Relaxed structures from a DFT study of the aqueous cleavage of the Si-N bond of Si(NHSiH3)2(OH)-NHSiH3 (a cluster model of silicon nitride) by NH3; 3 further explicit waters

They can include metastable forms and fragments. Learned potentials proposed many of the starting structures.

The reactants' complex (22 H, 4 N, 4 O and 4 Si atoms, singlet), relaxed in B3LYP-D4 in a continuum of water:
34
pbc="F F F"
O 0.328 -0.003 -0.432
Si 0.466 0.985 0.829
N 2.103 0.91 1.386
Si 3.244 -0.328 1.024
N -0.714 0.486 2.003
Si -1.831 -0.816 1.859
N 0.09 2.649 0.541
Si -1.463 3.369 0.751
N 0.476 -2.599 -0.83
O -1.763 0.127 -2.032
O -1.993 -2.585 -2.282
O 1.767 0.458 -2.631
H 1.306 -2.845 -1.377
H 2.41 1.627 2.043
H 4.407 -0.181 1.937
H 3.752 -0.272 -0.374
H 2.666 -1.687 1.206
H -0.721 0.976 2.898
H -1.171 -2.133 1.648
H -2.614 -0.893 3.119
H -2.783 -0.635 0.731
H 0.796 3.222 0.08
H -1.832 3.551 2.181
H -2.552 2.572 0.126
H -1.441 4.712 0.112
H 0.475 -1.543 -0.597
H -0.382 -2.794 -1.387
H 0.465 -3.155 0.029
H -2.5 0.497 -1.524
H -0.984 0.124 -1.393
H -1.985 -1.593 -2.254
H 2.689 0.306 -2.377
H 1.249 0.303 -1.789
H -1.961 -2.812 -3.224

The products' complex (22 H, 4 N, 4 O and 4 Si atoms, singlet), relaxed in B3LYP-D4 in a continuum of water:
34
pbc="F F F"
O -0.119 -1.568 0.305
Si -0.525 0.127 0.352
N -2.173 -0.161 -0.199
Si -2.906 -1.732 -0.059
N -0.127 0.203 2.041
Si 0.617 -1.059 2.952
N 3.008 -0.787 -0.637
Si 4.016 0.296 0.285
N -1.013 2.121 0.436
O -0.131 2.085 -3.001
O 0.599 0.632 -0.792
O -2.293 0.27 -3.072
H 0.188 -1.909 -0.544
H -2.847 0.599 -0.101
H -4.358 -1.536 -0.332
H -2.796 -2.352 1.286
H -2.395 -2.693 -1.066
H -0.293 1.062 2.56
H 0.873 -0.5 4.31
H -0.229 -2.267 3.135
H 1.928 -1.51 2.415
H 1.423 0.077 -0.84
H 5.245 -0.33 0.843
H 4.419 1.396 -0.624
H 3.217 0.831 1.411
H 3.375 -1.071 -1.548
H -1.296 2.473 -0.484
H -1.771 2.346 1.088
H 0.233 1.626 -2.207
H -0.937 1.557 -3.185
H 2.683 -1.624 -0.148
H -0.202 2.679 0.717
H -2.223 0.107 -2.099
H -3.191 0.613 -3.198

An intermediate (22 H, 4 N, 4 O and 4 Si atoms, singlet), relaxed in B3LYP-D4 in a continuum of water:
34
pbc="F F F"
O -0.991 -0.763 -0.776
Si 0.171 0.107 -0.094
N 0.42 1.804 -0.365
Si 1.3 2.71 -1.545
N 1.267 -0.647 1.045
Si 2.392 0.182 2.054
N -1.072 0.586 1.505
Si -1.325 -0.798 2.619
N 1.433 -0.37 -1.626
O -0.572 -3.375 -0.873
O -3.503 -0.926 -0.04
O -1.533 -0.205 -3.319
H -1.324 -0.406 -2.359
H -0.114 2.418 0.247
H 2.753 2.398 -1.519
H 0.835 2.442 -2.934
H 1.107 4.149 -1.245
H 1.538 -1.604 0.812
H 3.533 0.801 1.321
H 1.689 1.277 2.77
H 2.957 -0.771 3.042
H 1.484 -1.392 -1.651
H -2.665 -0.643 3.236
H -0.296 -0.714 3.675
H -1.258 -2.076 1.892
H 2.4 -0.043 -1.537
H -1.161 0.676 -3.47
H 1.096 -0.098 -2.555
H -1.963 0.915 1.119
H -0.734 -2.386 -0.831
H -3.925 -0.109 -0.343
H -2.542 -0.841 -0.33
H -0.697 -3.677 0.039
H -0.696 1.378 2.039

An intermediate (22 H, 4 N, 4 O and 4 Si atoms, singlet), relaxed in B3LYP-D4 in a continuum of water:
34
pbc="F F F"
O -0.871 -1.031 -0.718
Si -0.096 0.312 -0.331
N 0.833 -0.584 1.278
Si -0.299 -0.939 2.619
N 1.472 0.788 -0.922
Si 2.022 1.77 -2.232
N -0.847 1.446 0.781
Si -0.085 2.799 1.523
N -1.005 1.28 -1.904
O -3.485 -0.936 -0.913
O 2.101 -3.191 0.433
O -0.544 -3.472 -0.022
H -2.013 1.16 -1.77
H 1.581 0.022 1.634
H -1.66 -1.177 2.112
H 0.19 -2.163 3.302
H -0.261 0.193 3.567
H 2.256 0.39 -0.408
H 3.497 1.878 -2.128
H 1.68 1.206 -3.567
H 1.431 3.134 -2.191
H -1.858 1.542 0.673
H 1.198 2.365 2.133
H 0.234 3.917 0.591
H -0.972 3.343 2.583
H -0.678 -2.497 -0.309
H -0.803 0.862 -2.818
H -0.85 2.289 -1.982
H -2.478 -0.981 -0.859
H -3.696 -1.18 -1.825
H 2.331 -3.667 1.245
H 1.314 -1.444 0.962
H 1.152 -3.426 0.257
H -0.789 -4.007 -0.791
